Relaxed point defects in Cs4GeSiAs4 (I222)

Each is one defect in a periodic cell, named by the atoms that it adds and removes. Nearby atoms may have rearranged, and its site needn't be the most stable one. Unless it was free, the lattice is the bulk crystal's, which may come from another functional.

One As vacancy (As19Cs20Ge5Si5, charge +3), relaxed in r2SCAN:
49
Lattice="-3.836 7.3222 9.8264 3.836 7.3222 -9.8264 -11.5081 7.3222 -3.2755" pbc="T T T"
Si -7.9 14.919 -9.502
As -8.899 13.302 -8.262
As 2.935 8.67 -8.161
Cs -1.29 9.475 -8.179
Cs -5.074 12.472 -8.121
Si -3.82 7.329 -6.555
Ge -7.638 14.594 -6.489
As -10.318 8.709 -5.037
Cs -2.584 12.495 -4.951
Cs -1.346 5.167 -4.857
As -2.654 8.66 -4.939
Cs -6.341 9.438 -4.932
Cs -10.296 12.556 -4.875
As -6.437 13.257 -4.879
As -8.836 15.958 -4.873
Cs 1.041 9.547 -4.683
Ge -3.866 7.307 -3.273
Si -7.624 14.609 -3.28
Cs -6.247 5.083 -1.669
Cs -8.825 9.55 -1.668
As -1.109 13.202 -1.666
As -8.814 13.275 -1.704
As -6.44 15.96 -1.718
As -2.661 5.979 -1.567
As -5.118 8.598 -1.58
Cs -1.418 9.401 -1.59
Cs -5.122 12.446 -1.618
Cs -10.243 16.592 -1.648
Si -3.882 7.311 0.014
Ge -7.624 14.639 -0.008
Cs -10.146 12.56 1.54
Cs -12.752 16.748 1.535
As -5.078 5.987 1.619
As -10.32 8.733 1.647
As -2.666 8.657 1.605
Cs -2.67 12.611 1.61
Cs -1.313 5.176 1.654
Cs -6.327 9.514 1.692
As -6.426 13.327 1.69
As -8.832 15.994 1.656
Ge -3.839 7.295 3.278
Cs -12.616 12.463 4.789
As -8.871 13.296 4.841
As -2.571 5.947 4.931
Cs -8.917 9.456 4.89
As -5.013 8.606 5.021
Si -3.768 7.23 6.49
Cs -6.54 9.54 8.096
Ge -3.961 7.5 9.544

One As vacancy (As19Cs20Ge5Si5, charge +1), relaxed in r2SCAN:
49
Lattice="-3.836 7.3222 9.8264 3.836 7.3222 -9.8264 -11.5081 7.3222 -3.2755" pbc="T T T"
Si -8.038 15.098 -9.53
As -8.937 13.399 -8.265
As 2.737 8.636 -8.197
Cs -1.236 9.446 -8.22
Cs -5.126 12.542 -8.185
Si -3.82 7.338 -6.574
Ge -7.661 14.627 -6.503
As -10.266 8.584 -4.955
As -2.652 8.677 -4.975
Cs -1.313 5.176 -4.891
Cs -6.391 9.412 -4.918
Cs -10.27 12.468 -4.898
Cs -2.549 12.522 -4.936
As -6.457 13.262 -4.89
As -8.872 15.948 -4.858
Cs 1.012 9.652 -4.65
Ge -3.839 7.318 -3.297
Si -7.65 14.603 -3.285
Ge -11.162 21.617 -3.222
Cs -6.216 5.071 -1.703
Cs -8.994 9.434 -1.733
As -8.83 13.258 -1.702
As -1.151 13.26 -1.694
As -6.457 15.958 -1.721
Cs -10.279 16.629 -1.65
As -2.621 6.001 -1.594
As -5.104 8.609 -1.615
Cs -1.424 9.488 -1.6
Cs -5.087 12.482 -1.629
Si -3.859 7.325 -0.015
Ge -7.643 14.638 -0.02
Cs -10.188 12.569 1.541
As -5.082 6.013 1.577
As -2.653 8.668 1.577
Cs -6.357 9.511 1.635
Cs -2.559 12.604 1.555
As -8.841 16.006 1.645
Cs -12.834 16.785 1.638
Cs -1.361 5.151 1.682
As -10.335 8.766 1.657
As -6.443 13.324 1.673
Ge -3.863 7.344 3.266
Cs -12.639 12.468 4.748
As -8.843 13.291 4.824
As -2.613 6.026 4.926
As -5.049 8.656 4.972
Cs -8.869 9.434 4.952
Si -3.827 7.305 6.559
Cs -6.241 9.388 8.256

One As vacancy (As19Cs20Ge5Si5, charge -1), relaxed in r2SCAN:
49
Lattice="-3.836 7.3222 9.8264 3.836 7.3222 -9.8264 -11.5081 7.3222 -3.2755" pbc="T T T"
Si -7.515 14.541 -9.797
Cs -1.226 9.433 -8.187
As 2.746 8.559 -8.136
Cs -5.176 12.569 -8.074
As -8.926 13.35 -8.141
Si -3.84 7.331 -6.544
Ge -7.719 14.687 -6.484
As -10.331 8.718 -5.089
As -2.641 8.669 -4.972
Cs -2.541 12.496 -4.979
Cs -1.262 5.184 -4.875
Cs 1.384 9.441 -4.937
Cs -6.452 9.463 -4.9
Cs -10.207 12.495 -4.904
As -6.502 13.331 -4.801
As -8.923 16.019 -4.748
Ge -3.844 7.334 -3.295
Ge -11.274 21.778 -3.264
Si -7.696 14.664 -3.222
As -1.257 13.318 -1.788
Cs -6.311 5.136 -1.691
Cs -9.078 9.336 -1.668
Cs -1.28 9.488 -1.721
As -2.633 6.002 -1.612
As -5.072 8.652 -1.618
Cs -5.079 12.545 -1.595
As -8.871 13.294 -1.637
As -6.489 16.001 -1.635
Cs -10.258 16.74 -1.555
Si -3.839 7.338 -0.034
Ge -7.671 14.644 0.037
As -5.051 5.994 1.531
As -2.624 8.67 1.537
Cs -1.326 5.128 1.649
Cs -6.412 9.473 1.621
Cs -10.211 12.498 1.597
Cs -2.427 12.582 1.607
Cs -12.866 16.82 1.584
As -10.326 8.718 1.718
As -6.46 13.31 1.714
As -8.876 15.997 1.706
Ge -3.854 7.338 3.224
Cs -12.824 12.533 4.785
As -2.644 6.011 4.892
As -5.097 8.65 4.883
Cs -8.937 9.441 4.938
As -8.889 13.315 4.855
Si -3.868 7.34 6.511
Cs -6.276 9.413 8.268

One Si vacancy (As20Cs20Ge5Si4, charge -4), relaxed in r2SCAN:
49
Lattice="-3.836 7.3222 9.8264 3.836 7.3222 -9.8264 -11.5081 7.3222 -3.2755" pbc="T T T"
As 2.477 8.83 -8.631
Cs -5.539 12.716 -8.448
Cs -1.17 9.495 -8.21
As -9.046 13.045 -7.721
Si -3.829 7.394 -6.477
Ge -7.667 14.588 -6.419
As -10.233 8.534 -5.156
Cs 1.713 9.15 -5.201
Cs -2.679 12.571 -5.148
As -2.636 8.763 -4.937
Cs -1.164 5.283 -4.812
Cs -6.537 9.505 -4.82
As -8.941 15.85 -4.67
Cs -10.187 12.305 -4.576
As -6.389 13.299 -4.647
Ge -3.836 7.407 -3.276
Si -7.662 14.59 -3.127
As -10.139 20.36 -2.102
As -1.282 13.303 -1.903
Cs -6.506 5.277 -1.735
Cs -1.134 9.509 -1.729
As -2.635 6.049 -1.626
As -5.036 8.76 -1.614
Cs -10.183 16.786 -1.554
As -8.821 13.244 -1.488
As -6.491 15.988 -1.533
Cs -4.99 12.572 -1.401
Cs -9.373 9.146 -1.347
Si -3.842 7.394 -0.071
Ge -7.667 14.66 0.141
As -5.075 6.038 1.452
As -2.622 8.709 1.498
Cs -1.342 5.154 1.604
Cs -12.831 16.79 1.556
Cs -6.501 9.493 1.663
Cs -10.169 12.472 1.675
As -6.432 13.358 1.827
As -8.884 16.033 1.78
Cs -2.127 12.718 1.903
As -10.145 8.834 2.083
Ge -3.84 7.339 3.139
Cs -12.826 12.305 4.57
As -2.681 5.925 4.765
As -5.013 8.671 4.814
As -8.875 13.37 4.903
Cs -9.005 9.496 5.187
Si -3.84 7.271 6.404
Cs -6.336 9.493 7.922
Ge -3.836 7.268 9.694

One Si vacancy (As20Cs20Ge5Si4, charge -3, atomic moments summing to 0.4 μB), relaxed in r2SCAN:
49
Lattice="-3.836 7.3222 9.8264 3.836 7.3222 -9.8264 -11.5081 7.3222 -3.2755" pbc="T T T"
As -6.356 13.064 -11.859
As 2.547 8.811 -8.571
Cs -5.462 12.693 -8.407
Cs -1.193 9.501 -8.217
As -8.991 13.07 -7.791
Si -3.822 7.39 -6.488
Ge -7.678 14.589 -6.412
Cs 1.611 9.169 -5.157
As -10.228 8.535 -5.137
Cs -2.659 12.563 -5.119
As -2.629 8.748 -4.938
Cs -1.184 5.274 -4.809
Cs -6.506 9.504 -4.836
As -6.386 13.315 -4.674
As -8.948 15.857 -4.686
Cs -10.177 12.31 -4.615
Ge -3.836 7.398 -3.274
Si -7.661 14.598 -3.139
As -1.283 13.318 -1.877
Cs -6.487 5.27 -1.737
Cs -1.163 9.507 -1.713
As -2.64 6.042 -1.616
As -5.043 8.748 -1.612
As -6.482 15.994 -1.561
Cs -10.196 16.761 -1.558
As -8.815 13.243 -1.51
Cs -9.278 9.167 -1.395
Cs -5.01 12.562 -1.429
Si -3.849 7.39 -0.061
Ge -7.655 14.659 0.121
As -5.084 6.041 1.471
As -2.636 8.709 1.513
Cs -1.328 5.182 1.611
Cs -12.817 16.766 1.56
Cs -6.478 9.499 1.67
Cs -10.179 12.5 1.665
As -6.421 13.361 1.809
As -8.869 16.031 1.762
Cs -2.211 12.694 1.862
As -10.212 8.811 2.025
Ge -3.851 7.341 3.158
Cs -12.836 12.314 4.616
As -2.687 5.927 4.787
As -5.022 8.678 4.84
As -8.868 13.364 4.893
Cs -8.983 9.486 5.132
Si -3.843 7.28 6.416
Cs -6.359 9.485 7.973
Ge -3.828 7.265 9.689

One Ge vacancy (As20Cs20Ge4Si5, charge -4), relaxed in r2SCAN:
49
Lattice="-3.836 7.3222 9.8264 3.836 7.3222 -9.8264 -11.5081 7.3222 -3.2755" pbc="T T T"
As -6.371 13.168 -10.977
Si -7.681 14.693 -9.704
Cs -1.132 9.352 -8.155
As -8.965 13.439 -8.05
Cs -5.188 12.472 -7.898
As 2.507 8.881 -7.686
Ge -7.672 14.688 -6.41
As -10.172 8.869 -5.416
Cs -2.485 12.467 -5.212
As -2.646 8.605 -4.996
Cs -1.159 5.143 -4.93
Cs -6.535 9.347 -4.948
Cs -10.171 12.475 -4.895
As -6.49 13.282 -4.723
As -8.827 16.034 -4.671
Cs 1.342 9.659 -4.555
Ge -3.846 7.25 -3.339
Si -7.661 14.622 -3.15
As -1.299 13.16 -2.13
Cs -9.379 9.239 -1.927
Cs -6.53 5.162 -1.666
As -2.63 5.931 -1.667
As -5.083 8.607 -1.715
Cs -1.354 9.502 -1.726
Cs -4.975 12.482 -1.612
As -8.876 13.256 -1.609
As -6.419 15.926 -1.565
Cs -10.148 16.83 -1.547
Si -3.844 7.302 -0.13
Ge -7.659 14.575 0.063
Cs -2.136 12.814 1.31
Cs -12.848 16.981 1.275
As -5.016 5.962 1.442
As -2.684 8.714 1.396
Cs -6.486 9.396 1.482
Cs -1.329 5.163 1.615
Cs -10.347 12.464 1.652
As -6.468 13.216 1.716
As -8.856 15.93 1.722
As -10.226 8.652 1.79
Ge -3.84 7.368 3.134
Si -7.671 14.57 3.276
As -2.541 6.117 4.77
As -5.12 8.652 4.761
As -8.875 13.214 4.833
Cs -8.857 9.401 5.066
Cs -13.21 12.805 5.242
Si -3.825 7.366 6.425
Cs -5.96 9.236 8.47

One Ge vacancy (As20Cs20Ge4Si5, charge -3, atomic moments summing to 0.4 μB), relaxed in r2SCAN:
49
Lattice="-3.836 7.3222 9.8264 3.836 7.3222 -9.8264 -11.5081 7.3222 -3.2755" pbc="T T T"
As -6.435 13.193 -11.032
Si -7.688 14.695 -9.694
Cs -1.153 9.361 -8.153
As -8.973 13.439 -8.065
Cs -5.161 12.483 -7.954
As 2.56 8.849 -7.755
Ge -7.666 14.682 -6.421
As -10.224 8.84 -5.35
Cs -2.512 12.478 -5.153
As -2.648 8.612 -4.989
Cs -6.515 9.355 -4.952
Cs -1.186 5.145 -4.921
Cs -10.188 12.497 -4.894
As -6.486 13.275 -4.749
As -8.823 16.032 -4.693
Cs 1.351 9.654 -4.596
Ge -3.85 7.255 -3.332
Si -7.652 14.621 -3.168
As -1.238 13.187 -2.076
Cs -9.298 9.262 -1.89
Cs -6.495 5.149 -1.662
As -2.641 5.933 -1.654
As -5.089 8.602 -1.699
Cs -1.338 9.477 -1.72
Cs -5.01 12.471 -1.616
As -8.864 13.258 -1.623
As -6.414 15.921 -1.58
Cs -10.165 16.803 -1.554
Si -3.853 7.301 -0.111
Ge -7.655 14.579 0.056
Cs -2.231 12.787 1.347
Cs -12.859 16.978 1.318
As -2.688 8.713 1.417
As -5.021 5.955 1.469
Cs -6.478 9.404 1.505
Cs -1.312 5.186 1.614
Cs -10.321 12.466 1.644
As -6.463 13.226 1.715
As -8.854 15.937 1.713
As -10.222 8.642 1.767
Ge -3.842 7.36 3.144
Si -7.67 14.579 3.275
As -2.533 6.115 4.786
As -5.121 8.639 4.784
As -8.879 13.227 4.834
Cs -8.868 9.407 5.043
Cs -13.115 12.782 5.204
Si -3.816 7.368 6.416
Cs -6.041 9.258 8.433

One interstitial As atom (As21Cs20Ge5Si5, charge +1), relaxed in r2SCAN:
51
Lattice="-3.836 7.3222 9.8264 3.836 7.3222 -9.8264 -11.5081 7.3222 -3.2755" pbc="T T T"
As -6.468 13.28 -11.421
Si -7.673 14.617 -9.828
Cs -1.219 9.55 -8.265
Cs -5.125 12.541 -8.165
As -8.844 13.262 -8.236
As 2.616 8.614 -8.149
Si -3.838 7.63 -6.562
Ge -7.679 14.62 -6.553
As -10.303 8.617 -4.979
Cs -2.556 12.526 -4.954
As -2.584 8.731 -4.928
Cs 1.297 9.425 -4.897
Cs -6.459 9.552 -4.859
Cs -10.173 12.459 -4.875
As -6.485 13.266 -4.855
As -8.882 15.936 -4.841
Cs -1.007 5.213 -4.701
Ge -3.76 7.299 -3.279
Si -7.683 14.589 -3.268
Cs -6.411 5.113 -1.668
As -8.9 13.253 -1.683
As -1.211 13.275 -1.701
As -6.466 15.894 -1.652
Cs -10.257 16.785 -1.668
As -2.625 5.922 -1.613
As -5.051 8.571 -1.647
Cs -8.995 9.41 -1.633
Cs -1.256 9.454 -1.624
Cs -5.109 12.438 -1.63
Si -3.839 7.264 -0.028
Ge -7.76 14.627 -0.018
Ge -0.004 14.61 -0.012
Cs -10.513 12.554 1.403
As -2.631 8.603 1.546
Cs -1.348 5.125 1.581
As -5.041 5.943 1.559
As -10.344 8.659 1.588
Cs -6.374 9.313 1.574
Cs -2.501 12.448 1.614
As -8.923 16.068 1.634
Cs -12.819 16.746 1.599
As -6.387 13.488 1.812
Ge -3.842 7.29 3.256
As -7.678 11.975 3.261
As -8.966 13.486 4.714
As -2.678 5.93 4.939
As -5.017 8.648 4.939
Cs -8.98 9.303 4.949
Cs -12.848 12.455 4.919
Si -3.844 7.289 6.529
Cs -6.364 9.397 8.158

One interstitial As atom (As21Cs20Ge5Si5, charge -1), loosely relaxed in r2SCAN:
51
Lattice="-3.836 7.3222 9.8264 3.836 7.3222 -9.8264 -11.5081 7.3222 -3.2755" pbc="T T T"
As -5.825 13.177 -12.047
As -7.27 12.498 -10.249
Si -7.988 14.572 -9.572
As 2.729 8.488 -8.181
Cs -1.183 9.402 -8.205
As -6.629 15.979 -8.179
Cs -4.874 12.712 -7.928
As -9.456 13.643 -7.936
Si -3.791 7.338 -6.552
Ge -7.82 14.694 -6.44
As -10.289 8.689 -5.054
As -2.634 8.7 -4.963
Cs -2.439 12.505 -4.954
Cs -1.338 5.176 -4.872
Cs -6.457 9.39 -4.945
Cs 1.234 9.705 -4.85
Cs -10.258 12.513 -4.784
As -6.54 13.285 -4.845
As -8.837 16.066 -4.707
Ge -3.819 7.332 -3.3
Si -7.64 14.645 -3.214
As -1.154 13.291 -1.839
Cs -6.279 5.073 -1.698
Cs -5.128 12.448 -1.736
As -2.612 5.99 -1.611
As -5.039 8.657 -1.635
Cs -9.017 9.363 -1.63
Cs -1.193 9.421 -1.64
As -8.828 13.298 -1.633
As -6.328 15.894 -1.646
Cs -10.129 16.751 -1.597
Si -3.824 7.341 -0.055
Ge -7.61 14.64 0.034
Cs -2.716 12.549 1.36
As -4.973 5.984 1.545
As -2.652 8.728 1.496
Cs -10.132 12.558 1.531
Cs -12.828 17.078 1.5
Cs -1.28 5.223 1.641
Cs -6.41 9.456 1.599
As -6.454 13.271 1.711
As -8.767 16.037 1.7
Ge -3.817 7.405 3.193
Cs -12.609 12.452 4.494
As -2.508 6.162 4.827
As -8.829 13.301 4.832
As -5.079 8.672 4.886
Cs -8.966 9.444 4.909
Ge -15.174 14.516 6.444
Si -3.795 7.371 6.456
Cs -6.291 9.433 8.198

One interstitial As atom (As21Cs20Ge5Si5, charge -3), relaxed in r2SCAN:
51
Lattice="-3.836 7.3222 9.8264 3.836 7.3222 -9.8264 -11.5081 7.3222 -3.2755" pbc="T T T"
As -6.514 13.246 -11.389
Ge 3.757 7.366 -9.74
Si -7.623 14.601 -9.748
Cs -5.059 12.369 -8.233
As -8.889 13.335 -8.171
As 2.694 8.701 -7.958
Cs -1.102 9.544 -8.002
Si -3.604 7.373 -6.563
Ge -7.613 14.569 -6.49
Cs -6.618 9.058 -5.234
As -2.575 8.818 -4.959
Cs -2.637 12.743 -5.03
Cs -10.236 12.496 -4.858
Cs -1.166 5.307 -4.816
As -10.351 8.691 -4.838
Cs 1.742 9.879 -4.757
As -6.463 13.175 -4.836
As -8.806 15.921 -4.786
Ge -3.735 7.406 -3.31
Si -7.568 14.579 -3.24
Cs -6.382 5.157 -1.903
As -5.101 8.629 -1.691
Cs -8.887 9.363 -1.664
Cs -1.289 9.644 -1.703
As -6.379 15.982 -1.719
As -2.438 6.19 -1.631
Cs -5.014 12.429 -1.627
As -8.659 13.203 -1.631
As -1.463 13.53 -1.572
Cs -10.458 16.337 -1.33
Cs -2.667 2.456 -1.219
Si -3.861 7.308 -0.062
Ge -7.439 14.639 0.007
As -5.03 5.715 1.247
As -2.721 8.699 1.495
Cs -6.341 9.47 1.645
Cs -9.445 12.093 1.61
Cs -13.342 16.931 1.566
As -10.129 8.49 1.657
Cs -2.507 12.484 1.685
As -6.1 13.424 1.703
As -8.579 16.007 1.656
Cs -1.316 5.317 1.765
As -12.205 13.749 1.757
Ge -4.258 7.437 3.149
As -8.613 13.292 4.811
Cs -8.95 9.495 4.944
Cs -12.972 12.551 4.919
As -3.061 6.101 5.078
As -5.451 9.102 5.401
Si -4.168 7.644 6.665

One interstitial As atom (As21Cs20Ge5Si5, charge -2, atomic moments summing to 0.4 μB), relaxed in r2SCAN:
51
Lattice="-3.836 7.3222 9.8264 3.836 7.3222 -9.8264 -11.5081 7.3222 -3.2755" pbc="T T T"
As -6.457 13.247 -11.332
Ge 3.761 7.353 -9.808
Si -7.647 14.637 -9.792
As -8.954 13.407 -8.189
Cs -5.175 12.415 -8.142
As 2.654 8.746 -8.002
Cs -1.049 9.601 -8.024
Si -3.581 7.357 -6.514
Ge -7.645 14.604 -6.494
Cs -6.649 9.041 -5.207
As -10.464 8.815 -5.033
Cs -2.729 12.498 -4.996
As -2.496 8.702 -4.876
Cs -1.168 5.207 -4.786
Cs -10.214 12.555 -4.834
As -6.484 13.205 -4.817
As -8.821 15.972 -4.758
Cs 1.723 9.816 -4.739
Ge -3.755 7.349 -3.26
Si -7.581 14.616 -3.222
Cs -6.445 5.189 -1.696
As -5.084 8.673 -1.674
Cs -8.997 9.419 -1.747
As -1.418 13.354 -1.742
As -6.368 16.011 -1.693
Cs -1.238 9.541 -1.632
Cs -5.013 12.473 -1.625
As -8.672 13.262 -1.591
As -2.606 6.045 -1.518
Cs -10.348 16.481 -1.311
Si -3.915 7.374 -0.022
Ge -7.428 14.675 0.054
As -5.199 6.077 1.524
Cs -13.244 17.016 1.543
As -10.153 8.516 1.633
As -2.78 8.755 1.564
Cs -6.415 9.565 1.55
Cs -9.409 12.079 1.63
Cs -2.463 12.565 1.638
Cs -1.263 5.287 1.75
As -6.07 13.449 1.735
As -12.143 13.788 1.745
As -8.534 16.045 1.731
Ge -4.07 7.459 3.233
Cs -9.003 9.454 4.903
As -8.634 13.266 4.853
As -2.953 6.061 4.984
As -5.375 8.721 4.954
Cs -12.888 12.586 4.992
Si -4.098 7.483 6.599
Cs -6.474 9.552 8.338

One interstitial Cs atom (As20Cs21Ge5Si5, charge +1), relaxed in r2SCAN:
51
Lattice="-3.836 7.3222 9.8264 3.836 7.3222 -9.8264 -11.5081 7.3222 -3.2755" pbc="T T T"
As -6.562 13.283 -11.426
Ge 3.762 7.351 -9.827
Si -7.693 14.663 -9.831
Cs -1.206 9.525 -8.205
Cs -5.143 12.509 -8.22
As -8.918 13.371 -8.236
As 2.654 8.721 -8.129
Ge -7.666 14.653 -6.556
Si -3.725 7.338 -6.544
As -10.426 8.699 -4.991
Cs -2.572 12.479 -4.989
As -2.504 8.62 -4.932
Cs 1.309 9.47 -4.895
Cs -10.19 12.507 -4.888
As -6.419 13.371 -4.873
As -8.901 15.931 -4.854
Cs -1.268 5.165 -4.841
Cs -5.895 9.836 -4.714
Cs -9.482 19.446 -4.695
Ge -3.761 7.302 -3.257
Si -7.637 14.664 -3.276
Cs -8.894 9.333 -1.77
Cs -6.425 5.209 -1.723
As -8.775 13.286 -1.682
As -1.332 13.37 -1.683
As -6.467 16.042 -1.706
As -2.601 5.963 -1.559
As -5 8.645 -1.597
Cs -1.309 9.444 -1.629
Cs -5.074 12.581 -1.598
Cs -10.273 16.664 -1.521
Si -3.832 7.291 -0.004
Ge -7.584 14.677 -0.01
Cs -9.672 12.106 1.401
Cs -13.301 17.172 1.423
As -5.071 5.969 1.55
As -10.257 8.604 1.57
As -2.661 8.641 1.591
Cs -6.355 9.445 1.623
Cs -2.594 12.584 1.592
Cs -1.244 5.212 1.713
As -6.332 13.375 1.678
As -8.73 16.038 1.699
Ge -3.906 7.298 3.25
Cs -11.506 14.613 3.241
As -5.162 8.616 4.927
Cs -8.967 9.473 4.887
As -8.74 13.273 4.855
As -2.78 5.93 4.959
Si -3.94 7.327 6.533
Cs -6.451 9.518 8.197

One interstitial Ge atom (As20Cs20Ge6Si5, charge +2), relaxed in r2SCAN:
51
Lattice="-3.836 7.3222 9.8264 3.836 7.3222 -9.8264 -11.5081 7.3222 -3.2755" pbc="T T T"
As -6.463 13.2 -11.338
Si -7.622 14.645 -9.832
As -8.983 13.466 -8.267
As 2.797 8.681 -8.224
Cs -1.355 9.402 -8.193
Cs -5.212 12.35 -8.059
Ge -7.668 14.652 -6.554
As -9.823 8.495 -4.954
As -2.937 8.67 -5.017
Cs 1.443 9.623 -4.98
Cs -10.122 12.353 -5.049
Cs -1.341 5.335 -4.916
Cs -2.491 12.652 -4.916
As -9.009 15.852 -4.897
As -6.344 13.481 -4.837
Cs -6.329 9.926 -4.556
Cs -9.069 19.414 -4.636
Ge -11.302 7.262 -3.263
Ge -4.125 7.394 -3.272
Si -7.716 14.656 -3.279
Cs -1.327 9.388 -1.842
As -8.877 13.206 -1.78
As -0.984 13.342 -1.755
As -2.874 5.92 -1.743
Cs -10.337 16.67 -1.735
As -6.634 16.008 -1.603
Cs -6.513 5.204 -1.47
As -5.099 8.704 -1.453
Cs -8.845 9.341 -1.546
Cs -5.126 12.596 -1.535
Si -3.837 7.278 -0.004
Ge -7.877 14.578 -0.023
Cs -10.111 12.08 1.318
Cs -12.854 17.221 1.295
As -2.568 8.692 1.447
Cs -1.166 5.2 1.451
Cs -2.527 12.576 1.529
As -10.164 8.52 1.611
As -4.807 5.919 1.728
As -6.687 13.339 1.747
As -9.36 15.817 1.674
Cs -6.336 9.388 1.843
Si -7.976 14.666 3.242
Ge -3.547 7.379 3.268
Ge -11.47 14.762 3.272
As -9.433 13.497 4.76
As -2.09 6.156 5.041
As -4.734 8.669 5.007
Cs -9.111 9.643 4.966
Si -3.526 7.341 6.572
Cs -6.307 9.4 8.185

One interstitial Ge atom (As20Cs20Ge6Si5, charge +1, atomic moments summing to 0.5 μB), loosely relaxed in r2SCAN:
51
Lattice="-3.836 7.3222 9.8264 3.836 7.3222 -9.8264 -11.5081 7.3222 -3.2755" pbc="T T T"
As -6.484 13.194 -11.328
Si -7.639 14.642 -9.827
As -9 13.47 -8.255
As 2.769 8.672 -8.208
Cs -1.367 9.395 -8.2
Cs -5.219 12.336 -8.066
Ge -7.668 14.652 -6.555
As -2.902 8.7 -5.031
Cs 1.44 9.649 -4.966
Cs -10.114 12.336 -5.044
Cs -1.362 5.338 -4.907
As -9.799 8.44 -4.945
Cs -2.466 12.652 -4.924
As -6.331 13.481 -4.851
As -9.001 15.851 -4.895
Cs -9.034 19.427 -4.618
Cs -6.334 9.911 -4.548
Ge -11.318 7.263 -3.272
Ge -4.075 7.389 -3.279
Si -7.699 14.649 -3.284
Cs -1.336 9.393 -1.834
As -8.857 13.195 -1.79
As -0.99 13.332 -1.765
As -2.806 5.943 -1.708
Cs -10.33 16.651 -1.727
Cs -8.851 9.326 -1.557
As -6.604 15.995 -1.62
Cs -6.477 5.221 -1.483
As -5.083 8.704 -1.463
Cs -5.134 12.58 -1.529
Si -3.836 7.291 -0.004
Ge -7.866 14.579 -0.013
Cs -10.147 12.099 1.302
Cs -12.85 17.212 1.287
Cs -1.203 5.218 1.468
As -2.586 8.692 1.461
Cs -2.523 12.565 1.524
As -10.171 8.523 1.608
As -4.875 5.942 1.693
As -9.38 15.772 1.666
Cs -6.33 9.394 1.832
As -6.684 13.329 1.758
Ge -3.601 7.375 3.272
Ge -11.466 14.708 3.272
Si -7.983 14.668 3.265
As -9.426 13.552 4.83
As -2.087 6.222 4.975
As -4.769 8.693 5.022
Cs -9.107 9.661 4.953
Si -3.517 7.338 6.551
Cs -6.295 9.392 8.188

As in place of one Cs atom (As21Cs19Ge5Si5, charge -2), loosely relaxed in r2SCAN:
50
Lattice="-3.836 7.3222 9.8264 3.836 7.3222 -9.8264 -11.5081 7.3222 -3.2755" pbc="T T T"
As -6.438 13.316 -11.431
Si -7.686 14.599 -9.855
As 2.474 8.476 -8.152
Cs -1.219 9.498 -8.17
As -8.858 13.213 -8.246
Cs -5.131 12.5 -8.144
Ge -7.679 14.604 -6.571
Si -3.795 7.376 -6.51
As -10.411 8.609 -5.024
Cs -1.229 5.097 -4.902
As -2.472 8.595 -4.933
Cs 1.332 9.389 -4.917
Cs -10.1 12.342 -4.896
Cs -2.607 12.423 -4.893
As -8.856 16.004 -4.893
As -6.406 13.365 -4.843
Cs -6.787 9.442 -4.324
Ge -3.691 7.274 -3.258
Si -7.603 14.758 -3.305
Cs -6.384 5.333 -1.691
As -1.206 13.193 -1.679
As -8.994 13.511 -1.679
As -6.457 16.117 -1.693
As -2.546 5.837 -1.584
As -4.734 8.667 -1.563
Cs -1.146 9.348 -1.623
As -8.838 11.164 -1.628
Cs -5.379 12.409 -1.576
Cs -10.196 16.875 -1.554
Si -3.693 7.224 0.008
Ge -0.013 14.613 -0.004
Ge -7.635 14.775 0.066
Cs -6.725 9.395 1.144
As -5.023 5.94 1.538
Cs -2.586 12.375 1.545
As -2.508 8.516 1.628
As -10.362 8.623 1.568
Cs -10.059 12.387 1.586
Cs -1.048 4.952 1.678
As -6.423 13.377 1.711
Cs -12.752 16.604 1.666
As -8.836 16.075 1.795
Ge -3.833 7.228 3.25
Cs -8.894 9.49 4.786
As -5.061 8.565 4.909
Cs -12.777 12.532 4.915
As -8.864 13.377 4.887
As -2.688 5.853 4.953
Si -3.891 7.214 6.529
Cs -6.433 9.307 8.196

As in place of one Cs atom (As21Cs19Ge5Si5, charge -1, atomic moments summing to 0.4 μB), relaxed in r2SCAN:
50
Lattice="-3.836 7.3222 9.8264 3.836 7.3222 -9.8264 -11.5081 7.3222 -3.2755" pbc="T T T"
As -6.439 13.298 -11.43
Si -7.657 14.61 -9.853
As -8.849 13.226 -8.254
Cs -1.21 9.481 -8.156
Cs -5.119 12.495 -8.15
As 2.562 8.551 -8.149
Ge -7.674 14.6 -6.582
Si -3.814 7.352 -6.498
As -10.394 8.607 -5.026
Cs -1.244 5.099 -4.901
As -2.516 8.604 -4.941
Cs 1.323 9.384 -4.921
Cs -10.128 12.352 -4.943
Cs -2.58 12.429 -4.913
As -8.863 15.982 -4.892
As -6.42 13.336 -4.849
Cs -6.725 9.398 -4.436
Ge -3.72 7.28 -3.258
Si -7.606 14.727 -3.349
Ge -11.502 21.941 -3.279
Cs -6.4 5.32 -1.682
As -1.22 13.217 -1.675
As -8.94 13.466 -1.672
As -6.512 16.041 -1.681
As -2.561 5.865 -1.587
As -4.788 8.671 -1.569
Cs -1.169 9.37 -1.637
As -8.759 11.153 -1.633
Cs -5.231 12.439 -1.574
Cs -10.217 16.864 -1.568
Si -3.718 7.245 0.005
Ge -7.641 14.741 0.108
Cs -6.652 9.359 1.258
As -5.015 5.939 1.542
As -2.539 8.549 1.62
As -10.332 8.616 1.581
Cs -10.116 12.389 1.623
Cs -2.54 12.418 1.579
Cs -1.186 5.031 1.681
As -6.446 13.346 1.714
Cs -12.781 16.636 1.653
As -8.864 16.031 1.783
Ge -3.839 7.247 3.256
Cs -8.89 9.487 4.793
As -5.072 8.576 4.913
Cs -12.794 12.526 4.916
As -8.87 13.349 4.893
As -2.684 5.87 4.952
Si -3.892 7.228 6.529
Cs -6.417 9.336 8.197
